Relaxed crystal structures

Sn3Si2O(PO4)6 (R-3), relaxed in r2SCAN:
{"group": "R-3", "cell": {"a": 8.267, "c": 26.327}, "sites": [["Sn", "3a", 0, 0, 0], ["Sn", "6c", 0, 0, 0.1799], ["Si", "6c", 0, 0, 0.4397], ["P", "18f", 0.2866, 0.2879, 0.0932], ["O", "3b", 0, 0, 0.5], ["O", "18f", 0.1387, 0.2321, 0.1349], ["O", "18f", 0.2077, 0.1977, 0.0426], ["O", "18f", 0.3708, 0.5044, 0.085], ["O", "18f", 0.4428, 0.2521, 0.1081]]}

NaSn2(PO4)3 (R-3), relaxed in r2SCAN:
{"group": "R-3", "cell": {"a": 8.573, "c": 22.454}, "sites": [["Na", "3a", 0, 0, 0], ["Na", "3b", 0, 0, 0.5], ["Sn", "6c", 0, 0, 0.1451], ["Sn", "6c", 0, 0, 0.647], ["P", "18f", 0.2928, 0.0012, 0.2502], ["O", "18f", 0.197, -0.0036, 0.1925], ["O", "18f", 0.0496, -0.1686, 0.6954], ["O", "18f", 0.1738, 0.1876, 0.0862], ["O", "18f", -0.1476, -0.2053, 0.5888]]}

SnP2O6F2 (P-3), relaxed in r2SCAN:
{"group": "P-3", "cell": {"a": 5.045, "c": 6.898}, "sites": [["Sn", "1a", 0, 0, 0], ["P", "2d", "1/3", "2/3", 0.23], ["F", "2d", "1/3", "2/3", 0.4533], ["O", "6g", 0.2859, 0.3562, 0.172]]}

Sn(PO4)(OH)·H2O (P21/c), relaxed in r2SCAN:
{"group": "P2_1/n", "cell": {"a": 5.434, "b": 10.123, "c": 8.615, "beta": 90.11}, "sites": [["Sn", "4e", 0.402, 0.3312, 0.288], ["P", "4e", -0.0876, 0.1484, 0.1781], ["O", "4e", 0.1619, 0.1732, 0.259], ["O", "4e", -0.0821, 0.2124, 0.0166], ["O", "4e", -0.2973, 0.2066, 0.2746], ["O", "4e", -0.1237, -0.0031, 0.1659], ["O", "4e", 0.1053, 0.4622, 0.3422], ["O", "4e", 0.4008, 0.3773, 0.0703], ["H", "4e", -0.0758, 0.4538, 0.3378], ["H", "4e", 0.1493, 0.5466, 0.292], ["H", "4e", 0.265, 0.3379, 0.0147]]}

Sn(PO4)F·H2O (P21/c), relaxed in r2SCAN:
{"group": "P2_1/n", "cell": {"a": 5.4, "b": 10.099, "c": 8.646, "beta": 90.49}, "sites": [["Sn", "4e", 0.4041, 0.3329, 0.2881], ["P", "4e", -0.0912, 0.1513, 0.1759], ["O", "4e", 0.1617, 0.1782, 0.2548], ["O", "4e", -0.0961, 0.2104, 0.0138], ["O", "4e", -0.3005, 0.2101, 0.2709], ["O", "4e", -0.1242, -0.0014, 0.1697], ["O", "4e", 0.1071, 0.4639, 0.328], ["F", "4e", 0.3964, 0.373, 0.0724], ["H", "4e", -0.0751, 0.455, 0.324], ["H", "4e", 0.1522, 0.5505, 0.2831]]}

Sn(PO4)(OH)·H2O (P-1), relaxed in r2SCAN:
{"group": "P-1", "cell": {"a": 6.469, "b": 6.439, "c": 6, "alpha": 103.15, "beta": 97.41, "gamma": 89.72}, "sites": [["Sn", "2i", 0.2577, 0.2665, 0.1277], ["P", "2i", 0.2514, 0.7496, 0.0099], ["O", "2i", 0.5748, 0.3129, 0.1443], ["O", "2i", 0.2245, 0.5843, 0.1512], ["O", "2i", -0.0533, 0.2372, 0.1599], ["O", "2i", 0.2997, -0.0341, 0.1798], ["O", "2i", 0.316, 0.3536, 0.4848], ["O", "2i", 0.2108, 0.1765, -0.2184], ["H", "2i", 0.2708, 0.2685, 0.5985], ["H", "2i", 0.3277, 0.5032, 0.5659], ["H", "2i", 0.1477, 0.035, -0.2697]]}

Sn(AsO4)(OH)·H2O (P-1), relaxed in r2SCAN:
{"group": "P-1", "cell": {"a": 6.61, "b": 6.607, "c": 6.025, "alpha": 101.33, "beta": 98.75, "gamma": 90.25}, "sites": [["Sn", "2i", 0.2613, 0.2634, 0.1401], ["As", "2i", 0.252, 0.7485, 0.0126], ["O", "2i", 0.5696, 0.3293, 0.1566], ["O", "2i", 0.2109, 0.5711, 0.1662], ["O", "2i", -0.0411, 0.2172, 0.1735], ["O", "2i", 0.3211, -0.0276, 0.1974], ["O", "2i", 0.327, 0.3425, 0.4961], ["O", "2i", 0.2064, 0.1814, -0.2037], ["H", "2i", 0.2753, 0.2626, 0.6089], ["H", "2i", 0.3378, 0.4878, 0.5727], ["H", "2i", 0.136, 0.0472, -0.2517]]}

Sn2(AsO4)(PO4)(OH)2·2H2O (P1), relaxed in r2SCAN:
{"group": "P1", "cell": {"a": 6.537, "b": 6.521, "c": 6.022, "alpha": 102.21, "beta": 97.85, "gamma": 89.9}, "sites": [["Sn", "1a", 0.2595, 0.265, 0.134], ["Sn", "1a", 0.7406, 0.7338, -0.1352], ["P", "1a", 0.2515, 0.7478, 0.0083], ["As", "1a", 0.749, 0.2488, -0.0144], ["O", "1a", 0.5685, 0.3246, 0.1587], ["O", "1a", 0.424, 0.6832, -0.1429], ["O", "1a", 0.2192, 0.5806, 0.146], ["O", "1a", 0.7839, 0.4232, -0.1734], ["O", "1a", -0.0414, 0.2256, 0.1756], ["O", "1a", 0.0537, 0.7696, -0.1585], ["O", "1a", 0.305, -0.0396, 0.1753], ["O", "1a", 0.6868, 0.022, -0.2026], ["O", "1a", 0.3179, 0.3501, 0.4905], ["O", "1a", 0.6767, 0.6522, -0.4907], ["O", "1a", 0.2055, 0.1803, -0.2106], ["O", "1a", 0.7848, 0.8227, 0.2081], ["H", "1a", 0.268, 0.2689, 0.6045], ["H", "1a", 0.7211, 0.7359, 0.3959], ["H", "1a", 0.33, 0.4976, 0.5683], ["H", "1a", 0.6656, 0.505, 0.43], ["H", "1a", 0.1563, 0.0355, -0.2585], ["H", "1a", 0.8743, 0.9466, 0.2591]]}

Sn2(AsO4)(PO4)(OH)2·2H2O (P-1), relaxed in r2SCAN:
{"group": "P-1", "cell": {"a": 6.529, "b": 6.515, "c": 12.053, "alpha": 102.39, "beta": 97.64, "gamma": 89.99}, "sites": [["Sn", "2i", 0.2581, 0.2624, 0.0637], ["P", "2i", 0.2513, 0.7483, 0.0043], ["O", "2i", 0.575, 0.3005, 0.0722], ["O", "2i", 0.2342, 0.5784, 0.0729], ["O", "2i", -0.0523, 0.2438, 0.0801], ["O", "2i", 0.2909, -0.0385, 0.0891], ["O", "2i", 0.3158, 0.3444, 0.2409], ["O", "2i", 0.2079, 0.1751, -0.1076], ["H", "2i", 0.2711, 0.2651, 0.2995], ["H", "2i", 0.3361, 0.4914, 0.2809], ["H", "2i", 0.1449, 0.0357, -0.1329], ["Sn", "2i", 0.2599, 0.2696, 0.5703], ["As", "2i", 0.252, 0.7505, 0.507], ["O", "2i", 0.5686, 0.3416, 0.5783], ["O", "2i", 0.2011, 0.5797, 0.5861], ["O", "2i", -0.044, 0.2133, 0.5862], ["O", "2i", 0.3273, -0.0218, 0.5987], ["O", "2i", 0.3217, 0.3553, 0.7486], ["O", "2i", 0.2135, 0.1846, 0.3977], ["H", "2i", 0.2736, 0.2695, 0.8041], ["H", "2i", 0.3255, 0.5032, 0.7872], ["H", "2i", 0.1435, 0.0479, 0.3731]]}

Sn2(AsO4)(PO4)(OH)2·2H2O (P1), relaxed in r2SCAN:
{"group": "P1", "cell": {"a": 5.236, "b": 5.165, "c": 8.649, "alpha": 103.08, "beta": 88.72, "gamma": 97.55}, "sites": [["Sn", "1a", 0, 0.5, 0], ["Sn", "1a", 0.4929, -0.012, 0.4853], ["P", "1a", 0.0134, 0.0958, 0.2587], ["As", "1a", -0.0276, -0.1011, 0.7317], ["O", "1a", 0.8881, 0.8501, 0.1344], ["O", "1a", 0.0387, 0.3558, 0.1989], ["O", "1a", 0.9003, 0.6109, 0.7956], ["O", "1a", 0.1229, 0.1521, 0.87], ["O", "1a", 0.8413, 0.1386, 0.4058], ["O", "1a", 0.2852, 1.0416, 0.2988], ["O", "1a", 0.6795, -0.02, 0.6945], ["O", "1a", 0.1517, 0.8304, 0.5685], ["O", "1a", 0.3647, 0.6729, -0.0032], ["O", "1a", 0.625, 0.3183, -0.0049], ["O", "1a", 0.5475, 0.6113, 0.3864], ["O", "1a", 0.4581, 0.3766, 0.602], ["H", "1a", 0.5052, 0.4766, -0.0019], ["H", "1a", 0.4051, 0.8161, 0.0906], ["H", "1a", 0.582, 0.1818, 0.8976], ["H", "1a", 0.4944, 0.4842, 0.5095], ["H", "1a", 0.7205, 0.5895, 0.3486], ["H", "1a", 0.5964, 0.4474, 0.681]]}
